Relaxed structures: Fm-3m RbF(100) on Fm-3m MgO(100)

5 cells of RbF(100) on 9 of MgO(100), with [031] along [011]; the film is strained by +0.5% and +0.5% in the plane and +0.1% along its normal. The learned potential PET-MAD placed the film on the substrate, for up to three pairs of terminations. DFT then relaxed up to 6 Å on each side of the interface, with the rest of the substrate held and the rest of the film rigid, and the same atoms of each slab alone.

The interface (35 F, 81 Mg, 81 O and 35 Rb atoms), relaxed in r2SCAN+rVV10:
232
Lattice="8.8772 0 0 0 8.8772 0 0 0 50.4" pbc="T T F"
Mg 2.956 0 6.942
Mg 5.915 0 6.942
Mg 8.875 0 6.942
O 1.477 1.479 6.926
O 4.436 1.479 6.926
O 7.396 1.479 6.926
Mg 2.956 2.959 6.942
Mg 5.915 2.959 6.942
Mg 8.875 2.959 6.942
O 1.477 4.438 6.926
O 4.436 4.438 6.926
O 7.396 4.438 6.926
Mg 2.956 5.918 6.942
Mg 5.915 5.918 6.942
Mg 8.875 5.918 6.942
O 1.477 7.397 6.926
O 4.436 7.397 6.926
O 7.396 7.397 6.926
O 2.956 -0.001 9.049
O 5.915 -0.001 9.049
O 8.874 -0.001 9.049
Mg 1.477 1.479 9.03
Mg 4.436 1.479 9.03
Mg 7.395 1.479 9.03
O 2.956 2.958 9.049
O 5.915 2.958 9.049
O 8.874 2.958 9.049
Mg 1.477 4.439 9.03
Mg 4.436 4.439 9.03
Mg 7.395 4.439 9.03
O 2.956 5.918 9.049
O 5.915 5.918 9.049
O 8.874 5.918 9.049
Mg 1.477 7.397 9.03
Mg 4.436 7.397 9.03
Mg 7.395 7.397 9.03
Mg 2.957 0 11.125
Mg 5.916 0 11.125
Mg 8.875 0 11.125
O 1.478 1.479 11.142
O 4.437 1.479 11.142
O 7.396 1.479 11.142
Mg 2.957 2.959 11.125
Mg 5.916 2.959 11.125
Mg 8.875 2.959 11.125
O 1.478 4.438 11.142
O 4.437 4.438 11.142
O 7.396 4.438 11.142
Mg 2.957 5.918 11.125
Mg 5.916 5.918 11.125
Mg 8.875 5.918 11.125
O 1.478 7.397 11.142
O 4.437 7.397 11.142
O 7.396 7.397 11.142
O 0 0 13.225
O 2.959 0 13.225
O 5.918 0 13.225
Mg 1.48 1.48 13.225
Mg 4.439 1.48 13.225
Mg 7.398 1.48 13.225
O 0 2.959 13.225
O 2.959 2.959 13.225
O 5.918 2.959 13.225
Mg 1.48 4.439 13.225
Mg 4.439 4.439 13.225
Mg 7.398 4.439 13.225
O 0 5.918 13.225
O 2.959 5.918 13.225
O 5.918 5.918 13.225
Mg 1.48 7.398 13.225
Mg 4.439 7.398 13.225
Mg 7.398 7.398 13.225
Mg 0 0 15.317
Mg 2.959 0 15.317
Mg 5.918 0 15.317
O 1.48 1.48 15.317
O 4.439 1.48 15.317
O 7.398 1.48 15.317
Mg 0 2.959 15.317
Mg 2.959 2.959 15.317
Mg 5.918 2.959 15.317
O 1.48 4.439 15.317
O 4.439 4.439 15.317
O 7.398 4.439 15.317
Mg 0 5.918 15.317
Mg 2.959 5.918 15.317
Mg 5.918 5.918 15.317
O 1.48 7.398 15.317
O 4.439 7.398 15.317
O 7.398 7.398 15.317
O 0 0 17.41
O 2.959 0 17.41
O 5.918 0 17.41
Mg 1.48 1.48 17.41
Mg 4.439 1.48 17.41
Mg 7.398 1.48 17.41
O 0 2.959 17.41
O 2.959 2.959 17.41
O 5.918 2.959 17.41
Mg 1.48 4.439 17.41
Mg 4.439 4.439 17.41
Mg 7.398 4.439 17.41
O 0 5.918 17.41
O 2.959 5.918 17.41
O 5.918 5.918 17.41
Mg 1.48 7.398 17.41
Mg 4.439 7.398 17.41
Mg 7.398 7.398 17.41
O 1.482 1.479 19.513
O 4.439 1.48 19.511
O 7.398 1.477 19.51
Mg -0.001 2.959 19.51
Mg 2.962 2.962 19.511
Mg 5.92 2.962 19.505
O 1.48 4.438 19.512
O 4.439 4.436 19.51
O 7.402 4.436 19.509
Mg 2.965 5.915 19.506
Mg 5.921 5.917 19.512
Mg 8.875 5.918 19.507
O 1.483 7.397 19.509
O 4.439 7.397 19.51
O 7.4 7.399 19.51
Mg 0 8.874 19.508
Mg 2.965 8.875 19.508
Mg 5.917 8.872 19.508
O 2.967 0.001 21.61
Mg 1.487 1.483 21.613
Mg 4.432 1.485 21.605
Mg 7.403 1.47 21.6
O 0.003 2.951 21.615
O 2.958 2.962 21.622
O 5.923 2.957 21.593
Mg 1.477 4.428 21.609
Mg 4.462 4.456 21.629
Mg 7.388 4.458 21.626
O 0.003 5.921 21.602
O 2.964 5.912 21.6
O 5.925 5.915 21.601
Mg 1.488 7.401 21.596
Mg 4.466 7.371 21.631
Mg 7.376 7.378 21.631
O 0.006 8.875 21.607
O 5.914 8.873 21.609
Mg 5.935 2.958 23.616
Mg 0.007 5.937 23.644
Mg 2.963 5.903 23.637
Mg 5.897 -0.001 23.669
O 4.443 1.496 23.73
O 7.386 1.459 23.717
Mg 8.862 2.937 23.702
Mg 2.961 2.985 23.733
O 1.464 4.448 23.743
O 1.5 7.395 23.703
Mg 0.012 8.866 23.668
Mg 2.98 8.872 23.674
O 1.486 1.472 23.786
O 4.444 4.424 23.758
O 7.428 4.415 23.752
O 4.427 7.394 23.776
O 7.417 7.417 23.774
Mg 5.948 5.895 24.062
F 6.094 5.809 26.085
Rb 5.361 2.987 26.741
Rb 0.11 4.782 26.744
Rb 1.823 1.216 26.831
F 2.749 3.837 26.818
Rb 3.522 6.624 26.777
Rb 7.173 8.413 26.773
F 4.504 0.33 26.916
F 8.094 2.215 26.888
F 0.855 7.449 26.96
F 5.4 3.074 29.532
F 0.028 4.803 29.545
Rb 6.282 5.697 29.534
Rb 4.507 0.382 29.603
F 1.844 1.252 29.613
Rb 8.054 2.12 29.592
Rb 2.71 3.91 29.556
F 3.657 6.562 29.558
Rb 0.965 7.462 29.626
F 7.158 8.316 29.572
F 4.515 0.365 32.367
Rb 1.852 1.253 32.367
F 8.066 2.141 32.367
Rb 5.402 3.028 32.367
F 2.739 3.916 32.367
Rb 0.076 4.804 32.367
F 6.29 5.691 32.367
Rb 3.627 6.579 32.367
F 0.964 7.467 32.367
Rb 7.178 8.355 32.367
Rb 4.515 0.365 35.163
F 1.852 1.253 35.163
Rb 8.066 2.141 35.163
F 5.402 3.028 35.163
Rb 2.739 3.916 35.163
F 0.076 4.804 35.163
Rb 6.29 5.691 35.163
F 3.627 6.579 35.163
Rb 0.964 7.467 35.163
F 7.178 8.355 35.163
F 4.515 0.365 37.959
Rb 1.852 1.253 37.959
F 8.066 2.141 37.959
Rb 5.402 3.028 37.959
F 2.739 3.916 37.959
Rb 0.076 4.804 37.959
F 6.29 5.691 37.959
Rb 3.627 6.579 37.959
F 0.964 7.467 37.959
Rb 7.178 8.355 37.959
Rb 4.524 0.374 40.752
F 1.849 1.256 40.783
Rb 8.075 2.149 40.752
F 5.4 3.032 40.783
Rb 2.749 3.925 40.752
F 0.073 4.807 40.783
Rb 6.3 5.7 40.752
F 3.624 6.583 40.783
Rb 0.973 7.476 40.752
F 7.175 8.358 40.783
F 4.512 0.365 43.503
F 8.063 2.14 43.503
F 2.737 3.916 43.503
F 6.288 5.691 43.503
F 0.961 7.466 43.503
Rb 1.851 1.254 43.554
Rb 5.402 3.029 43.554
Rb 0.076 4.805 43.554
Rb 3.627 6.58 43.554
Rb 7.177 8.355 43.554

The strained slab of Fm-3m RbF(100) alone (35 F and 35 Rb atoms), relaxed in r2SCAN+rVV10:
70
Lattice="8.8772 0 0 0 8.8772 0 0 0 30.24" pbc="T T F"
Rb 2.097 1.247 6.727
Rb 5.648 3.022 6.727
Rb 0.322 4.798 6.727
Rb 3.872 6.573 6.727
Rb 7.423 8.349 6.727
F 4.758 0.359 6.78
F 8.309 2.135 6.78
F 2.983 3.91 6.78
F 6.534 5.686 6.78
F 1.208 7.461 6.78
Rb 4.761 0.359 9.536
F 2.095 1.247 9.505
Rb 8.312 2.134 9.536
F 5.646 3.023 9.505
Rb 2.985 3.91 9.536
F 0.319 4.798 9.505
Rb 6.536 5.685 9.536
F 3.87 6.574 9.505
Rb 1.21 7.461 9.536
F 7.421 8.349 9.505
F 4.762 0.358 12.326
Rb 2.098 1.245 12.326
F 8.312 2.133 12.326
Rb 5.649 3.021 12.326
F 2.986 3.909 12.326
Rb 0.323 4.796 12.326
F 6.537 5.684 12.326
Rb 3.874 6.572 12.326
F 1.211 7.46 12.326
Rb 7.425 8.347 12.326
Rb 4.762 0.358 15.122
F 2.098 1.245 15.122
Rb 8.312 2.133 15.122
F 5.649 3.021 15.122
Rb 2.986 3.909 15.122
F 0.323 4.796 15.122
Rb 6.537 5.684 15.122
F 3.874 6.572 15.122
Rb 1.211 7.46 15.122
F 7.425 8.347 15.122
F 4.762 0.358 17.918
Rb 2.098 1.245 17.918
F 8.312 2.133 17.918
Rb 5.649 3.021 17.918
F 2.986 3.909 17.918
Rb 0.323 4.796 17.918
F 6.537 5.684 17.918
Rb 3.874 6.572 17.918
F 1.211 7.46 17.918
Rb 7.425 8.347 17.918
Rb 4.771 0.366 20.711
F 2.096 1.249 20.741
Rb 8.322 2.142 20.711
F 5.647 3.024 20.741
Rb 2.996 3.917 20.711
F 0.32 4.8 20.741
Rb 6.547 5.693 20.711
F 3.871 6.575 20.741
Rb 1.22 7.468 20.711
F 7.422 8.351 20.741
F 4.759 0.357 23.461
Rb 2.098 1.246 23.513
F 8.31 2.133 23.461
Rb 5.649 3.022 23.513
F 2.984 3.908 23.461
Rb 0.322 4.797 23.513
F 6.534 5.684 23.461
Rb 3.873 6.573 23.513
F 1.208 7.459 23.461
Rb 7.424 8.348 23.513
